Relaxed structures from a DFT study of these cases:
- Ga on In's site with added H near the interface of amorphous Al2O3 on bixbyite In2O3(001)
- Ga on In's site near the interface of amorphous Al2O3 on bixbyite In2O3(001)

They can include metastable forms and reference structures, such as a clean host or a free molecule. Learned potentials proposed many of the starting structures, and made any amorphous part.

A periodic cell (Al44GaHIn47O138, charge +1), relaxed in r2SCAN:
231
Lattice="10.1571 0 0 0 10.1571 0 0 0 26.5713" pbc="T T T"
O 6.499 4.04 0.124
O 1.972 4.531 0.27
O 3.89 9.487 0.346
In 2.691 7.781 0.934
In 7.89 2.708 1.11
In 0.092 4.978 1.066
In 7.606 7.768 1.131
In 0.224 9.842 1.051
In 5.304 0.586 1.24
In 2.717 2.797 1.225
In 5.356 5.446 1.247
O 9.332 1.252 2.098
O 1.208 6.446 2.136
O 6.32 9.111 2.138
O 4.216 4.046 2.228
O 4.017 6.807 2.333
O 1.732 9.18 2.408
O 3.681 1.352 2.548
O 8.757 4.145 2.487
O 6.802 6.35 2.528
O 9.082 8.669 2.465
O 6.525 1.756 2.626
O 1.393 3.639 2.687
In 7.843 0.134 3.313
In 2.671 5.258 3.296
In 0.495 7.776 3.633
In 4.943 2.693 3.75
In 9.996 2.682 3.673
In 5.531 7.77 3.662
In 2.682 0.16 3.978
In 7.806 5.237 4.057
O 1.368 1.708 4.838
O 9.124 6.828 4.81
O 4.024 8.736 4.764
O 8.762 1.274 4.879
O 6.46 3.689 4.851
O 3.684 4.157 4.905
O 1.752 6.366 4.873
O 6.809 9.21 4.858
O 1.265 9.114 5.21
O 4.136 1.345 5.276
O 9.224 4.042 5.27
O 6.34 6.454 5.251
In 0.168 0.494 6.215
In 2.733 2.711 6.193
In 7.799 2.694 6.227
In 5.232 4.914 6.239
In 0.181 5.602 6.193
In 2.691 7.783 6.204
In 7.777 7.816 6.199
In 5.252 9.974 6.21
O 6.374 1.361 7.207
O 1.311 4.063 7.176
O 4.111 6.446 7.211
O 9.203 9.142 7.213
O 3.653 9.212 7.546
O 1.768 1.273 7.566
O 6.827 4.123 7.585
O 8.738 6.382 7.559
O 1.348 6.817 7.639
O 6.429 8.758 7.641
O 9.144 1.767 7.675
O 4.043 3.671 7.695
In 7.778 0.165 8.449
In 2.684 5.258 8.448
In 0.61 2.709 8.669
In 5.584 2.681 8.78
In 9.963 7.736 8.775
In 4.862 7.816 8.75
In 2.679 0.147 9.111
In 7.676 5.354 9.058
O 4.007 1.734 9.933
O 6.407 6.86 9.866
O 1.315 8.738 9.892
O 6.79 1.283 9.991
O 1.61 4.214 10.012
O 3.653 6.379 9.966
O 8.719 9.105 9.96
O 9.395 3.234 10.267
O 6.433 4.092 10.301
O 9.232 6.142 10.335
O 4.064 9.139 10.331
O 1.237 1.345 10.362
H 9.883 2.549 10.776
In 2.66 2.694 11.327
In 5.221 5.607 11.302
In 7.727 7.747 11.337
In 2.652 7.783 11.293
In 0.112 9.95 11.336
In 5.157 0.507 11.355
In 7.647 2.748 11.427
Ga 0.151 4.868 11.37
O 4.125 4.016 12.152
O 6.269 9.114 12.246
O 1.13 6.336 12.261
O 9.147 1.356 12.394
O 1.261 3.668 12.647
O 8.799 4.21 12.598
O 6.759 6.347 12.618
O 6.35 1.779 12.703
O 3.976 6.854 12.694
O 9.091 8.724 12.663
O 1.662 9.117 12.673
O 3.561 1.293 12.841
In 2.668 5.249 13.345
In 7.659 0.093 13.463
In 0.4 7.66 13.829
In 4.843 2.698 13.923
In 9.973 2.736 13.925
In 5.467 7.73 13.961
In 7.845 5.303 14.162
In 2.52 0.037 14.296
O 3.705 4.212 14.783
O 8.88 6.974 14.879
O 6.945 8.936 14.903
O 4.12 9.02 15.013
O 1.029 1.413 15.069
O 6.677 3.558 15.081
O 8.645 1.114 15.202
O 5.763 1.219 15.23
O 6.049 6.116 15.247
O 2.044 6.302 15.19
O 9.299 4.151 15.333
O 1.065 8.905 15.442
Al 7.217 1.989 15.794
Al 7.982 8.066 15.972
Al 4.739 0.112 16.112
Al 10.104 0.171 16.101
O 3.306 1.153 16.245
Al 6.021 4.731 16.281
Al 3.01 4.914 16.27
O 1.551 3.866 16.405
Al 1.886 2.09 16.728
Al 0.008 4.767 16.73
Al 1.637 7.304 16.661
O 9.11 9.061 16.939
O 4.593 4.078 17.089
O 0.08 6.501 17.194
O 7.456 4.859 17.397
O 7.041 7.576 17.362
O 0.607 1.075 17.53
O 7.273 2.052 17.554
O 2.823 6.123 17.596
O 5.548 9.874 17.596
O 1.445 8.499 18.02
O 9.742 3.925 18.322
Al 7.984 3.445 18.431
Al 7.587 6.304 18.416
Al 9.849 8.136 18.379
O 2.431 2.779 18.452
Al 4.154 3.196 18.553
Al 5.841 8.277 18.59
Al 6.49 0.8 18.72
O 4.122 7.97 18.965
Al 0.747 0.703 19.275
Al 2.588 8.712 19.348
O 4.992 1.807 19.367
Al 1.081 3.587 19.354
Al 3.328 6.21 19.378
O 6.206 6.592 19.412
O 8.896 6.947 19.458
O 4.273 4.567 19.641
O 6.807 9.397 19.605
O 9.731 9.536 19.616
O 6.915 3.914 19.722
O 2.451 0.266 19.755
O 7.705 1.45 20.022
O 0.298 2.191 20.173
O 1.869 4.885 20.239
O 2.09 7.323 20.293
Al 5.935 5.32 20.607
Al 8.226 9.836 20.663
Al 3.93 1.015 20.769
Al 6.49 2.57 20.917
O 4.281 6.259 21.216
Al 8.566 6.784 21.265
Al 3.691 4.249 21.417
O 3.099 2.483 21.502
Al 9.273 2.273 21.575
Al 1.659 6.171 21.638
O 5.539 1.226 21.728
O 7.306 5.678 21.744
O 5.445 3.946 21.788
O 7.899 8.373 21.803
O 3.741 9.499 21.767
O 9.167 0.542 22.018
O 10.052 6.119 22.009
O 7.764 2.954 22.1
Al 3.994 7.721 22.192
O 0.156 3.392 22.513
O 2.494 4.683 22.688
Al 1.838 2.863 22.816
O 1.497 0.978 22.942
O 2.402 7.359 22.86
Al 6.946 4.242 23.085
Al 2.941 0.001 23.199
Al 6.949 8.298 23.347
Al 0.01 0.084 23.396
Al 9.965 4.959 23.409
Al 5.739 1.193 23.474
O 5.224 7.742 23.49
O 0.119 8.58 23.954
O 6.907 10.028 23.983
O 4.116 0.932 24.118
O 6.177 2.735 24.163
O 8.441 4.672 24.174
O 6.131 5.394 24.175
O 7.957 7.379 24.441
Al 1.764 7.715 24.536
O 1.677 3.159 24.602
O 0.862 5.883 24.57
O 2.506 9.361 24.659
O 9.504 1.065 24.782
Al 4.842 6.375 24.886
Al 2.339 4.879 25.151
O 4.12 4.6 25.313
Al 7.5 5.796 25.264
Al 7.936 0.363 25.372
O 3.145 6.826 25.449
Al 9.459 7.779 25.392
Al 0.484 2.26 25.569
Al 5.286 3.288 25.57
Al 3.246 0.484 25.744
O 6.032 6.752 26.291
O 0.887 8.085 26.329
O 8.621 9.157 26.307
O 4.241 2.021 26.432
O 1.609 1.182 26.529
O 6.964 1.183 26.526
O 8.802 6.347 26.548
O 9.61 3.235 26.561

A periodic cell (Al44GaHIn47O138, charge +1), relaxed in r2SCAN:
231
Lattice="10.1571 0 0 0 10.1571 0 0 0 26.5713" pbc="T T T"
O 6.481 4.021 0.135
O 1.96 4.527 0.275
O 3.873 9.476 0.347
In 2.675 7.77 0.941
In 7.871 2.691 1.114
In 0.074 4.962 1.072
In 7.59 7.75 1.132
In 0.208 9.83 1.057
In 5.287 0.572 1.24
In 2.697 2.786 1.228
In 5.334 5.428 1.247
O 9.308 1.235 2.094
O 1.184 6.431 2.143
O 6.298 9.091 2.133
O 4.189 4.034 2.24
O 3.993 6.788 2.333
O 1.708 9.161 2.412
O 3.653 1.333 2.547
O 8.734 4.128 2.492
O 6.78 6.333 2.527
O 9.061 8.65 2.47
O 6.497 1.736 2.624
O 1.364 3.62 2.686
In 7.813 0.114 3.309
In 2.639 5.239 3.303
In 0.462 7.748 3.641
In 9.963 2.664 3.677
In 5.505 7.753 3.659
In 4.906 2.668 3.754
In 2.65 0.145 3.981
In 7.768 5.211 4.06
O 1.329 1.687 4.843
O 6.42 3.67 4.835
O 9.092 6.792 4.816
O 3.99 8.713 4.763
O 8.72 1.257 4.865
O 3.631 4.127 4.917
O 1.712 6.331 4.891
O 6.778 9.188 4.856
O 6.295 6.433 5.248
O 1.236 9.086 5.204
O 4.087 1.329 5.283
O 9.185 4.013 5.285
In 0.124 0.452 6.198
In 2.674 2.692 6.218
In 7.748 2.671 6.227
In 5.167 4.899 6.231
In 0.138 5.567 6.221
In 2.655 7.759 6.209
In 7.742 7.78 6.198
In 5.214 9.954 6.199
O 6.314 1.346 7.205
O 1.246 4.026 7.249
O 4.061 6.425 7.228
O 9.176 9.083 7.2
O 6.72 4.116 7.543
O 3.622 9.194 7.546
O 1.721 1.239 7.567
O 9.101 1.667 7.625
O 8.701 6.36 7.58
O 6.392 8.733 7.63
O 3.954 3.663 7.73
O 1.31 6.797 7.653
In 7.736 0.13 8.414
In 2.609 5.241 8.488
In 0.514 2.619 8.702
In 4.829 7.797 8.744
In 5.539 2.693 8.776
In 9.945 7.729 8.793
In 7.603 5.325 9.026
In 2.681 0.161 9.107
O 8.955 3.59 9.567
H 9.508 4.335 9.849
O 6.39 6.869 9.871
O 1.316 8.763 9.899
O 6.807 1.303 9.955
O 3.98 1.759 9.956
O 3.599 6.374 9.986
O 8.711 9.135 9.95
O 1.411 4.25 10.115
O 1.23 1.389 10.348
O 6.353 4.088 10.313
O 4.088 9.165 10.32
O 9.269 6.223 10.395
In 5.185 0.554 11.34
In 7.771 2.762 11.29
In 5.222 5.621 11.299
In 7.747 7.763 11.323
In 2.682 7.851 11.31
In 0.108 10.001 11.306
In 2.621 2.727 11.361
Ga 0.27 5.044 11.554
O 4.101 4.056 12.162
O 6.287 9.149 12.237
O 9.167 1.421 12.351
O 1.211 6.449 12.369
O 8.901 4.238 12.472
O 6.417 1.859 12.637
O 6.796 6.353 12.607
O 4.027 6.908 12.688
O 9.096 8.794 12.653
O 1.676 9.205 12.665
O 3.597 1.335 12.838
O 1.346 3.757 12.766
In 7.66 0.157 13.44
In 2.764 5.316 13.423
In 0.399 7.782 13.841
In 4.907 2.743 13.874
In 10.018 2.741 13.903
In 5.518 7.767 13.954
In 7.895 5.322 14.122
In 2.569 0.081 14.296
O 3.845 4.269 14.824
O 8.911 7.003 14.859
O 6.987 8.978 14.892
O 4.166 9.057 14.998
O 1.067 1.436 15.069
O 6.741 3.588 15.059
O 5.811 1.249 15.19
O 8.688 1.15 15.182
O 6.123 6.157 15.24
O 9.361 4.201 15.27
O 2.166 6.322 15.251
O 1.118 8.942 15.452
Al 7.257 2.015 15.782
Al 8.003 8.085 15.96
Al 4.788 0.148 16.094
Al 10.142 0.195 16.099
O 3.353 1.186 16.24
Al 6.054 4.754 16.252
Al 3.076 4.933 16.304
O 1.604 3.886 16.385
Al 1.927 2.111 16.728
Al 0.052 4.783 16.702
Al 1.695 7.302 16.696
O 9.143 9.078 16.922
O 4.657 4.102 17.121
O 0.12 6.512 17.177
O 7.494 4.877 17.379
O 7.071 7.602 17.36
O 0.644 1.094 17.527
O 7.308 2.068 17.543
O 2.862 6.122 17.649
O 5.588 9.899 17.579
O 1.471 8.509 18.031
O 9.778 3.934 18.292
O 2.464 2.802 18.448
Al 8.013 3.467 18.418
Al 7.603 6.317 18.406
Al 9.87 8.151 18.369
Al 4.19 3.21 18.564
Al 5.862 8.296 18.584
Al 6.521 0.816 18.715
O 4.148 8.006 18.978
Al 0.766 0.718 19.273
O 5.021 1.816 19.373
Al 1.106 3.603 19.35
Al 3.376 6.231 19.411
O 6.215 6.593 19.395
O 8.915 6.956 19.447
Al 2.607 8.726 19.366
O 6.828 9.409 19.599
O 9.748 9.549 19.606
O 6.941 3.92 19.714
O 4.295 4.571 19.662
O 2.467 0.283 19.758
O 7.727 1.457 20.021
O 0.312 2.208 20.163
O 1.887 4.884 20.262
O 2.115 7.33 20.305
Al 5.954 5.323 20.602
Al 8.243 9.843 20.662
Al 3.948 1.02 20.775
Al 6.506 2.573 20.913
O 4.304 6.276 21.214
Al 8.58 6.79 21.258
Al 3.705 4.245 21.428
O 3.115 2.483 21.513
Al 9.286 2.28 21.569
Al 1.67 6.171 21.644
O 5.555 1.228 21.729
O 7.319 5.686 21.737
O 5.464 3.949 21.788
O 7.911 8.379 21.798
O 3.747 9.504 21.769
O 9.183 0.548 22.012
O 10.062 6.122 22.006
O 7.776 2.957 22.1
Al 4.001 7.729 22.199
O 0.168 3.399 22.51
O 2.517 4.683 22.704
Al 1.846 2.866 22.825
O 1.5 0.983 22.945
O 2.41 7.358 22.864
Al 6.947 4.238 23.087
Al 2.942 0.005 23.2
Al 6.955 8.297 23.341
Al 0.013 0.084 23.399
Al 9.964 4.961 23.407
Al 5.744 1.19 23.476
O 5.23 7.746 23.494
O 0.117 8.579 23.954
O 6.914 10.025 23.977
O 4.12 0.927 24.121
O 6.176 2.735 24.165
O 8.44 4.672 24.172
O 6.128 5.394 24.171
O 7.958 7.377 24.437
Al 1.763 7.713 24.537
O 1.673 3.157 24.609
O 0.861 5.883 24.567
O 2.502 9.36 24.655
O 9.499 1.06 24.782
Al 4.84 6.369 24.89
Al 2.337 4.879 25.157
O 4.121 4.596 25.328
Al 7.497 5.798 25.259
Al 7.934 0.355 25.375
O 3.142 6.819 25.449
Al 9.457 7.774 25.393
Al 0.475 2.256 25.572
Al 5.278 3.273 25.576
Al 3.236 0.478 25.747
O 6.029 6.739 26.293
O 0.883 8.079 26.328
O 8.616 9.148 26.31
O 4.226 2.011 26.435
O 1.598 1.175 26.53
O 6.948 1.17 26.52
O 8.796 6.34 26.545
O 9.594 3.224 26.563

A periodic cell (Al44GaHIn47O138, charge +1), relaxed in r2SCAN:
231
Lattice="10.1571 0 0 0 10.1571 0 0 0 26.5713" pbc="T T T"
O 6.492 4.031 0.13
O 1.972 4.541 0.267
O 3.882 9.485 0.349
In 2.684 7.779 0.938
In 7.882 2.703 1.11
In 0.09 4.978 1.065
In 7.603 7.764 1.128
In 0.219 9.838 1.055
In 5.297 0.586 1.241
In 2.712 2.801 1.219
In 5.35 5.441 1.247
O 9.322 1.246 2.095
O 1.193 6.448 2.149
O 6.317 9.108 2.131
O 4.204 4.048 2.234
O 4.009 6.803 2.331
O 1.72 9.177 2.415
O 3.668 1.353 2.545
O 8.747 4.146 2.487
O 6.797 6.349 2.53
O 9.073 8.659 2.478
O 6.511 1.752 2.628
O 1.38 3.641 2.674
In 7.832 0.132 3.314
In 2.658 5.255 3.302
In 9.982 2.691 3.664
In 0.481 7.775 3.654
In 5.526 7.772 3.653
In 4.92 2.691 3.756
In 2.666 0.17 3.977
In 7.798 5.236 4.059
O 4.015 8.739 4.748
O 1.357 1.732 4.832
O 6.444 3.694 4.835
O 8.746 1.293 4.865
O 3.657 4.153 4.917
O 1.734 6.361 4.883
O 9.115 6.818 4.86
O 6.797 9.204 4.856
O 1.26 9.127 5.218
O 4.1 1.349 5.282
O 9.217 4.049 5.277
O 6.329 6.449 5.252
In 0.165 0.54 6.199
In 2.696 2.719 6.23
In 7.779 2.704 6.218
In 5.218 4.908 6.24
In 0.179 5.588 6.229
In 2.699 7.782 6.189
In 7.742 7.787 6.213
In 5.232 9.979 6.194
O 9.171 9.169 7.128
O 6.336 1.375 7.184
O 1.276 4.061 7.248
O 4.101 6.444 7.203
O 3.651 9.212 7.538
O 1.716 1.298 7.593
O 6.815 4.136 7.561
O 1.362 6.837 7.639
O 6.419 8.761 7.628
O 9.112 1.75 7.661
O 4.027 3.677 7.699
O 8.789 6.408 7.695
In 7.747 0.184 8.393
In 2.678 5.248 8.459
In 10.01 7.914 8.636
In 4.87 7.797 8.743
In 0.499 2.711 8.786
In 5.581 2.703 8.777
In 2.691 0.167 9.096
In 7.774 5.212 9.105
O 6.435 6.832 9.836
O 4.016 1.741 9.919
O 1.32 8.748 9.884
O 8.736 9.141 9.899
O 6.811 1.271 9.956
O 9.203 3.697 9.964
O 3.657 6.375 9.959
O 1.649 4.198 10.068
O 6.392 4.056 10.315
O 4.08 9.147 10.317
O 1.256 1.345 10.359
O 9.027 6.184 10.747
In 5.17 0.555 11.336
In 2.68 2.666 11.343
In 7.816 2.713 11.296
In 5.247 5.595 11.286
In 2.672 7.779 11.282
In 7.618 7.913 11.283
In 0.121 9.985 11.328
Ga 0.253 4.71 11.375
H 8.501 5.753 11.46
O 4.128 4.02 12.152
O 1.168 6.295 12.243
O 6.225 9.166 12.272
O 9.171 1.369 12.388
O 6.419 1.839 12.633
O 8.844 4.194 12.585
O 6.806 6.363 12.588
O 9.065 8.775 12.632
O 1.302 3.621 12.688
O 4.011 6.858 12.681
O 1.669 9.113 12.652
O 3.602 1.284 12.838
In 2.706 5.251 13.352
In 7.644 0.147 13.473
In 0.381 7.667 13.761
In 4.905 2.719 13.876
In 9.989 2.711 13.938
In 5.486 7.722 13.963
In 7.865 5.293 14.156
In 2.546 0.02 14.283
O 3.756 4.208 14.784
O 8.904 6.968 14.855
O 6.973 8.928 14.885
O 4.145 9.017 15.01
O 1.061 1.386 15.064
O 6.702 3.558 15.08
O 8.675 1.123 15.204
O 5.813 1.205 15.182
O 6.08 6.11 15.236
O 2.092 6.278 15.194
O 9.317 4.144 15.328
O 1.078 8.876 15.41
Al 7.244 1.994 15.795
Al 8.007 8.059 15.956
Al 4.775 0.12 16.09
Al 10.138 0.153 16.092
O 3.345 1.158 16.238
Al 6.035 4.728 16.276
Al 3.033 4.907 16.263
O 1.575 3.851 16.391
Al 1.652 7.294 16.639
Al 1.917 2.078 16.723
Al 0.033 4.757 16.722
O 9.133 9.053 16.926
O 4.617 4.075 17.094
O 0.096 6.491 17.18
O 7.062 7.574 17.348
O 7.472 4.857 17.391
O 0.634 1.063 17.521
O 7.288 2.053 17.552
O 2.837 6.111 17.598
O 5.579 9.879 17.578
O 1.462 8.493 17.998
O 9.762 3.92 18.315
O 2.449 2.775 18.449
Al 8.001 3.447 18.428
Al 7.601 6.303 18.406
Al 9.869 8.128 18.368
Al 4.171 3.193 18.552
Al 5.858 8.277 18.575
Al 6.506 0.8 18.717
O 4.14 7.974 18.951
Al 0.762 0.699 19.269
Al 2.602 8.708 19.329
O 5.008 1.803 19.366
Al 1.098 3.581 19.352
Al 3.349 6.21 19.371
O 6.218 6.588 19.399
O 8.911 6.943 19.449
O 4.287 4.564 19.64
O 6.822 9.394 19.596
O 9.746 9.529 19.605
O 2.465 0.26 19.747
O 6.929 3.91 19.719
O 7.719 1.446 20.022
O 0.309 2.185 20.166
O 1.885 4.875 20.244
O 2.102 7.319 20.277
Al 5.945 5.317 20.599
Al 8.24 9.831 20.657
Al 3.94 1.01 20.767
Al 6.499 2.567 20.915
O 4.293 6.263 21.206
Al 8.575 6.781 21.256
Al 3.697 4.245 21.413
O 3.107 2.479 21.501
Al 9.28 2.269 21.567
Al 1.669 6.17 21.628
O 5.548 1.224 21.727
O 7.315 5.677 21.737
O 5.454 3.945 21.784
O 7.908 8.37 21.797
O 3.749 9.5 21.767
O 9.179 0.538 22.012
O 10.062 6.117 22
O 7.772 2.95 22.099
Al 4.002 7.722 22.188
O 0.164 3.392 22.503
O 2.507 4.681 22.691
Al 1.844 2.862 22.816
O 2.408 7.359 22.85
O 1.503 0.979 22.944
Al 6.951 4.239 23.081
Al 2.947 0.001 23.198
Al 6.956 8.297 23.34
Al 0.015 0.084 23.396
Al 9.971 4.958 23.401
Al 5.744 1.191 23.473
O 5.231 7.74 23.485
O 0.123 8.58 23.953
O 6.913 10.025 23.979
O 4.121 0.929 24.119
O 6.181 2.734 24.162
O 8.447 4.672 24.169
O 6.136 5.392 24.172
O 7.962 7.38 24.438
Al 1.769 7.713 24.528
O 1.673 3.162 24.601
O 0.864 5.887 24.562
O 2.51 9.357 24.655
O 9.504 1.064 24.779
Al 4.845 6.371 24.884
Al 2.342 4.883 25.146
O 4.124 4.598 25.313
Al 7.506 5.798 25.257
Al 7.937 0.359 25.372
O 3.148 6.823 25.441
Al 9.464 7.777 25.39
Al 0.48 2.26 25.568
Al 5.286 3.282 25.569
Al 3.243 0.481 25.744
O 6.035 6.746 26.29
O 0.889 8.084 26.33
O 8.624 9.155 26.309
O 4.237 2.019 26.431
O 1.606 1.181 26.526
O 6.96 1.177 26.523
O 8.803 6.345 26.545
O 9.607 3.232 26.564

A periodic cell (Al44GaHIn47O138, charge +1), relaxed in r2SCAN:
231
Lattice="10.1571 0 0 0 10.1571 0 0 0 26.5713" pbc="T T T"
O 6.489 4.029 0.135
O 1.97 4.54 0.272
O 3.882 9.486 0.349
In 2.683 7.781 0.942
In 7.881 2.702 1.115
In 0.087 4.976 1.071
In 7.603 7.764 1.132
In 0.218 9.841 1.059
In 5.297 0.584 1.244
In 2.71 2.799 1.224
In 5.349 5.44 1.25
O 9.32 1.246 2.102
O 1.193 6.447 2.149
O 6.314 9.106 2.136
O 4.202 4.046 2.237
O 4.008 6.802 2.333
O 1.72 9.178 2.418
O 3.665 1.349 2.548
O 8.746 4.144 2.49
O 6.796 6.348 2.531
O 9.073 8.66 2.477
O 6.509 1.748 2.632
O 1.378 3.638 2.68
In 7.83 0.127 3.319
In 2.655 5.254 3.304
In 9.981 2.685 3.673
In 0.481 7.773 3.654
In 5.523 7.768 3.659
In 4.915 2.685 3.758
In 2.663 0.167 3.985
In 7.794 5.232 4.061
O 1.35 1.722 4.843
O 6.438 3.689 4.831
O 9.113 6.816 4.849
O 4.011 8.733 4.756
O 8.746 1.277 4.878
O 3.649 4.147 4.918
O 1.733 6.359 4.886
O 6.796 9.197 4.862
O 1.255 9.122 5.221
O 4.097 1.346 5.288
O 9.21 4.04 5.278
O 6.324 6.445 5.253
In 0.16 0.521 6.22
In 2.686 2.716 6.233
In 7.772 2.69 6.214
In 5.205 4.905 6.234
In 0.172 5.587 6.227
In 2.688 7.781 6.203
In 7.749 7.784 6.216
In 5.229 9.97 6.198
O 6.338 1.357 7.188
O 1.269 4.062 7.248
O 4.101 6.442 7.213
O 9.178 9.146 7.166
O 6.788 4.111 7.548
O 3.651 9.207 7.546
O 1.709 1.297 7.599
O 1.352 6.833 7.646
O 6.422 8.752 7.637
O 9.106 1.758 7.678
O 4.01 3.676 7.704
O 8.755 6.375 7.652
In 7.753 0.175 8.41
In 2.669 5.255 8.467
In 4.888 7.789 8.745
In 9.984 7.847 8.703
In 0.491 2.727 8.784
In 5.564 2.689 8.767
In 2.687 0.165 9.096
In 7.747 5.197 9.066
O 6.497 6.804 9.834
O 4.011 1.732 9.924
O 1.337 8.758 9.902
O 8.727 9.179 9.933
O 6.811 1.295 9.956
O 9.174 3.785 9.951
O 3.679 6.382 9.967
O 1.637 4.196 10.073
O 6.377 4.056 10.302
O 4.111 9.15 10.311
O 1.241 1.367 10.358
O 9.447 6.48 10.501
H 10.085 6.879 11.13
In 5.191 0.554 11.335
In 2.68 2.673 11.339
In 7.8 2.736 11.297
In 5.257 5.592 11.291
In 2.711 7.817 11.292
In 7.672 7.848 11.302
In 0.127 9.997 11.328
Ga 0.195 4.69 11.359
O 4.126 4.027 12.152
O 1.138 6.328 12.255
O 6.261 9.155 12.253
O 9.169 1.377 12.381
O 6.423 1.843 12.638
O 8.856 4.2 12.564
O 6.796 6.373 12.593
O 9.106 8.746 12.636
O 1.301 3.64 12.683
O 4.008 6.859 12.688
O 1.687 9.129 12.668
O 3.611 1.296 12.836
In 2.695 5.256 13.344
In 7.663 0.141 13.456
In 0.421 7.683 13.825
In 4.909 2.732 13.876
In 9.99 2.723 13.934
In 5.495 7.736 13.959
In 7.883 5.314 14.126
In 2.557 0.047 14.29
O 3.759 4.231 14.778
O 8.909 6.982 14.866
O 6.981 8.947 14.883
O 4.154 9.03 15.008
O 1.063 1.408 15.067
O 6.714 3.571 15.068
O 8.679 1.133 15.198
O 5.808 1.224 15.188
O 6.095 6.127 15.23
O 2.076 6.306 15.185
O 9.328 4.169 15.313
O 1.1 8.909 15.439
Al 7.246 2.004 15.787
Al 8.006 8.072 15.958
Al 4.779 0.131 16.092
Al 10.139 0.172 16.099
O 3.346 1.168 16.237
Al 6.051 4.742 16.265
Al 3.042 4.919 16.261
O 1.581 3.87 16.39
Al 1.92 2.095 16.724
Al 0.036 4.774 16.716
Al 1.666 7.308 16.656
O 9.136 9.066 16.927
O 4.629 4.089 17.087
O 0.107 6.506 17.185
O 7.481 4.87 17.388
O 7.063 7.587 17.351
O 0.638 1.081 17.525
O 7.294 2.064 17.546
O 2.852 6.128 17.591
O 5.582 9.89 17.579
O 1.466 8.505 18.014
O 9.768 3.93 18.307
O 2.457 2.789 18.444
Al 8.006 3.458 18.424
Al 7.603 6.314 18.407
Al 9.871 8.14 18.371
Al 4.181 3.206 18.547
Al 5.861 8.289 18.578
Al 6.513 0.811 18.715
O 4.143 7.986 18.956
Al 0.765 0.71 19.271
Al 1.102 3.592 19.347
Al 2.607 8.72 19.343
O 5.014 1.816 19.365
Al 3.354 6.221 19.374
O 6.221 6.599 19.4
O 8.913 6.953 19.45
O 4.293 4.575 19.637
O 6.824 9.406 19.597
O 9.748 9.541 19.607
O 6.935 3.921 19.716
O 2.468 0.274 19.75
O 7.724 1.457 20.019
O 0.313 2.198 20.164
O 1.889 4.888 20.236
O 2.109 7.328 20.284
Al 5.95 5.327 20.599
Al 8.243 9.841 20.659
Al 3.945 1.022 20.767
Al 6.503 2.576 20.912
O 4.297 6.27 21.207
Al 8.579 6.789 21.258
Al 3.701 4.253 21.411
O 3.111 2.487 21.5
Al 9.284 2.279 21.566
Al 1.673 6.175 21.631
O 5.552 1.232 21.725
O 7.318 5.685 21.738
O 5.457 3.952 21.781
O 7.911 8.379 21.797
O 3.752 9.506 21.765
O 9.182 0.547 22.012
O 10.065 6.124 22
O 7.774 2.958 22.098
Al 4.005 7.728 22.19
O 0.167 3.399 22.504
O 2.507 4.688 22.684
Al 1.847 2.87 22.816
O 1.506 0.986 22.943
O 2.411 7.364 22.853
Al 6.953 4.245 23.083
Al 2.949 0.007 23.197
Al 6.958 8.303 23.341
Al 0.017 0.09 23.397
Al 9.973 4.964 23.402
Al 5.747 1.197 23.472
O 5.234 7.746 23.487
O 0.124 8.586 23.954
O 6.916 10.031 23.978
O 4.124 0.934 24.118
O 6.182 2.74 24.162
O 8.448 4.679 24.169
O 6.137 5.397 24.172
O 7.964 7.387 24.439
Al 1.77 7.718 24.53
O 1.674 3.168 24.602
O 0.867 5.891 24.564
O 2.512 9.363 24.654
O 9.505 1.069 24.779
Al 4.846 6.374 24.887
Al 2.342 4.888 25.154
O 4.124 4.601 25.315
Al 7.507 5.805 25.257
Al 7.939 0.364 25.373
O 3.148 6.825 25.445
Al 9.465 7.784 25.392
Al 0.482 2.265 25.569
Al 5.285 3.283 25.572
Al 3.244 0.485 25.745
O 6.036 6.747 26.293
O 0.891 8.088 26.33
O 8.625 9.159 26.311
O 4.236 2.02 26.433
O 1.606 1.184 26.527
O 6.959 1.179 26.524
O 8.804 6.349 26.545
O 9.605 3.233 26.566
